Relaxed structures: P63mc AlN(10-10) on I4/mmm Ca4P2O(001)

4 cells of AlN(10-10) on 3 of Ca4P2O(001), with [1-210] along [1-10]; the film is strained by +2.2% and −4.4% in the plane and +0.7% along its normal. The learned potential PET-MAD placed the film on the substrate, for up to three pairs of terminations. DFT then relaxed up to 6 Å on each side of the interface, with the rest of the substrate held and the rest of the film rigid, and the same atoms of each slab alone.

The interface (56 Al, 36 Ca, 56 N, 9 O and 18 P atoms), relaxed in r2SCAN+rVV10:
175
Lattice="4.4829 4.4829 0 -8.9659 4.4829 0 0 0 53.76" pbc="T T F"
Ca 0.002 0.005 7.174
Ca -4.48 4.488 7.174
Ca 0.002 4.488 7.174
P -2.247 2.239 7.623
P 2.236 2.239 7.623
P -2.247 6.722 7.623
O -4.484 4.481 9.644
O -0.001 4.481 9.644
O 4.482 4.481 9.644
Ca -0.003 2.241 9.687
Ca -6.727 4.482 9.684
Ca -2.244 4.482 9.684
Ca 2.239 4.482 9.684
Ca -4.486 6.724 9.687
Ca -0.003 6.724 9.687
P -2.241 2.241 11.744
P 2.242 2.242 11.744
P -2.242 6.724 11.744
Ca 0 0 12.303
Ca -4.483 4.483 12.303
Ca 0 4.483 12.303
Ca -2.241 2.241 14.607
Ca 2.242 2.242 14.607
Ca -2.242 6.724 14.607
P 0 0 15.166
P -4.483 4.483 15.166
P 0 4.483 15.166
Ca -4.483 2.241 17.207
O -2.241 2.241 17.207
Ca 0 2.241 17.207
O 2.242 2.242 17.207
Ca -6.724 4.483 17.207
Ca -2.241 4.483 17.207
Ca 2.241 4.483 17.207
Ca -4.483 6.724 17.207
O -2.242 6.724 17.207
P 0 0 19.248
P -4.483 4.483 19.248
P 0 4.483 19.248
Ca -2.241 2.241 19.807
Ca 2.242 2.242 19.807
Ca -2.242 6.724 19.807
Ca 0 0 22.111
Ca -4.483 4.483 22.111
Ca 0 4.483 22.111
P -2.241 2.241 22.67
P 2.242 2.242 22.67
P -2.242 6.724 22.67
Ca -4.487 2.256 24.581
O -8.962 4.482 24.61
Ca -2.253 4.483 24.58
Ca 0.047 2.245 24.718
Ca 2.24 4.441 24.718
O -4.448 4.451 24.706
O -0.046 4.533 24.735
Ca -6.716 4.525 24.796
Ca -4.519 6.72 24.796
P 2.211 2.277 26.628
P -2.11 2.121 26.814
P -2.356 6.851 26.943
Ca -0.059 0.059 27.224
Ca -0.289 4.772 27.209
Ca -4.107 4.109 27.418
Al -1.972 2.018 29.403
Al -2.956 7.486 29.398
N -3.26 3.31 29.514
N -4.26 8.791 29.487
N -0.754 5.287 29.559
N -6.642 6.695 29.848
Al 0.519 4.017 29.94
Al -5.39 5.443 29.903
Al 0.881 1.272 30.432
Al -4.628 2.416 30.358
N -0.466 2.568 30.434
Al 3.262 3.653 30.438
N -5.988 3.751 30.368
Al -2.368 4.679 30.356
N 1.966 4.999 30.439
N -3.7 6.039 30.374
Al -6.356 4.113 32.239
N -2.067 4.355 32.227
Al -4.061 6.407 32.241
N 0.178 6.602 32.228
Al -0.776 3.005 32.253
Al 1.528 5.311 32.255
N -7.678 5.434 32.271
N -5.383 7.729 32.275
Al 2.084 2.45 33.1
Al -3.542 3.593 33.112
N 0.743 3.791 33.085
N -4.87 4.92 33.097
Al -1.275 5.808 33.119
N -2.597 7.131 33.134
Al -0.17 0.222 33.154
N -1.497 1.548 33.155
Al -1.852 1.903 34.938
N -3.178 3.229 34.941
Al 0.39 4.144 34.938
Al -5.214 5.265 34.938
N -0.937 5.471 34.941
N -6.54 6.592 34.941
Al -2.973 7.507 34.938
N -4.299 8.833 34.941
Al 0.95 1.343 35.833
Al -4.654 2.463 35.833
N -0.377 2.669 35.83
Al 3.191 3.584 35.833
N -5.98 3.79 35.83
Al -2.412 4.705 35.833
N 1.865 4.911 35.83
N -3.739 6.031 35.83
Al -0.731 3.024 37.643
Al -6.335 4.144 37.643
N -2.057 4.35 37.646
Al 1.51 5.265 37.643
N -7.661 5.471 37.646
Al -4.093 6.386 37.643
N 0.184 6.591 37.646
N -5.419 7.712 37.646
Al -0.171 0.222 38.538
N -1.497 1.548 38.535
Al 2.071 2.463 38.538
Al -3.533 3.584 38.538
N 0.744 3.79 38.535
N -4.86 4.911 38.535
Al -1.291 5.826 38.538
N -2.618 7.152 38.535
Al -1.852 1.903 40.348
Al 0.39 4.144 40.348
Al -5.214 5.265 40.348
Al -2.973 7.507 40.348
N -3.178 3.229 40.351
N -0.937 5.471 40.351
N -6.54 6.592 40.351
N -4.299 8.833 40.351
Al 0.95 1.343 41.243
Al -4.654 2.463 41.243
N -0.377 2.669 41.24
Al 3.191 3.584 41.243
N -5.98 3.79 41.24
Al -2.412 4.705 41.243
N 1.865 4.911 41.24
N -3.739 6.031 41.24
Al -0.725 3.016 43.059
Al -6.328 4.137 43.059
N -2.054 4.346 43.056
Al 1.517 5.258 43.059
N -7.658 5.467 43.056
Al -4.087 6.379 43.059
N 0.187 6.587 43.056
N -5.417 7.708 43.056
Al -0.179 0.229 43.905
N -1.499 1.55 43.943
Al 2.063 2.47 43.905
Al -3.541 3.591 43.905
N 0.742 3.791 43.943
N -4.862 4.912 43.943
Al -1.299 5.832 43.905
N -2.62 7.153 43.943
Al -1.839 1.889 45.827
N -3.166 3.214 45.755
Al 0.402 4.13 45.827
Al -5.202 5.251 45.827
N -0.925 5.456 45.755
N -6.528 6.577 45.755
Al -2.96 7.493 45.827
N -4.287 8.818 45.755
Al 0.871 1.42 46.416
Al -4.733 2.54 46.416
Al 3.112 3.661 46.416
Al -2.492 4.782 46.416
N -0.372 2.662 46.617
N -5.976 3.782 46.617
N 1.87 4.903 46.617
N -3.734 6.024 46.617

The strained slab of P63mc AlN(10-10) alone (56 Al and 56 N atoms), relaxed in r2SCAN+rVV10:
112
Lattice="4.4829 4.4829 0 -8.9659 4.4829 0 0 0 30.24" pbc="T T F"
N -3.168 3.231 6.592
N -0.927 5.472 6.592
N -6.53 6.593 6.592
N -4.289 8.834 6.592
Al -1.926 1.988 6.79
Al 0.316 4.23 6.79
Al -5.288 5.35 6.79
Al -3.046 7.592 6.79
Al 0.966 1.337 7.377
Al -4.637 2.458 7.377
Al 3.208 3.579 7.377
Al -2.396 4.7 7.377
N -0.358 2.662 7.458
N -5.962 3.783 7.458
N 1.883 4.904 7.458
N -3.72 6.024 7.458
Al -0.736 3.04 9.299
Al -6.34 4.161 9.299
N -2.056 4.36 9.265
Al 1.505 5.282 9.299
N -7.66 5.481 9.265
Al -4.098 6.402 9.299
N 0.185 6.602 9.265
N -5.418 7.723 9.265
Al -0.162 0.225 10.144
Al 2.079 2.467 10.144
Al -3.525 3.587 10.144
Al -1.283 5.829 10.144
N -1.493 1.555 10.154
N 0.749 3.797 10.154
N -4.855 4.918 10.154
N -2.613 7.159 10.154
Al -1.85 1.913 11.967
N -3.177 3.24 11.971
Al 0.391 4.155 11.967
Al -5.213 5.276 11.967
N -0.935 5.481 11.971
N -6.539 6.602 11.971
Al -2.971 7.517 11.967
N -4.298 8.844 11.971
Al 0.951 1.353 12.863
Al -4.652 2.474 12.863
N -0.375 2.68 12.86
Al 3.193 3.595 12.863
N -5.979 3.801 12.86
Al -2.411 4.715 12.863
N 1.866 4.921 12.86
N -3.737 6.042 12.86
Al -0.73 3.034 14.672
Al -6.333 4.155 14.672
N -2.056 4.361 14.676
Al 1.512 5.276 14.672
N -7.66 5.481 14.676
Al -4.092 6.396 14.672
N 0.185 6.602 14.676
N -5.418 7.723 14.676
Al -0.17 0.232 15.568
N -1.496 1.559 15.565
Al 2.072 2.474 15.568
Al -3.532 3.595 15.568
N 0.745 3.801 15.565
N -4.858 4.921 15.565
Al -1.29 5.836 15.568
N -2.617 7.163 15.565
Al -1.85 1.913 17.377
N -3.177 3.24 17.381
Al 0.391 4.155 17.377
Al -5.213 5.276 17.377
N -0.935 5.481 17.381
N -6.539 6.602 17.381
Al -2.971 7.517 17.377
N -4.298 8.844 17.381
Al 0.951 1.353 18.273
Al -4.652 2.474 18.273
N -0.375 2.68 18.27
Al 3.193 3.595 18.273
N -5.979 3.801 18.27
Al -2.411 4.715 18.273
N 1.866 4.921 18.27
N -3.737 6.042 18.27
Al -0.723 3.027 20.089
Al -6.327 4.148 20.089
N -2.053 4.356 20.086
Al 1.518 5.269 20.089
N -7.657 5.477 20.086
Al -4.086 6.389 20.089
N 0.188 6.598 20.086
N -5.415 7.719 20.086
Al -0.177 0.239 20.935
Al 2.064 2.481 20.935
Al -3.539 3.602 20.935
Al -1.298 5.843 20.935
N -1.498 1.56 20.972
N 0.743 3.802 20.972
N -4.86 4.922 20.972
N -2.619 7.164 20.972
N -3.165 3.225 22.785
N -0.923 5.466 22.785
N -6.527 6.587 22.785
N -4.286 8.829 22.785
Al -1.838 1.9 22.857
Al 0.404 4.141 22.857
Al -5.2 5.262 22.857
Al -2.959 7.503 22.857
Al 0.872 1.43 23.445
Al -4.732 2.551 23.445
Al 3.113 3.672 23.445
Al -2.49 4.792 23.445
N -0.371 2.672 23.646
N -5.974 3.793 23.646
N 1.871 4.914 23.646
N -3.733 6.034 23.646
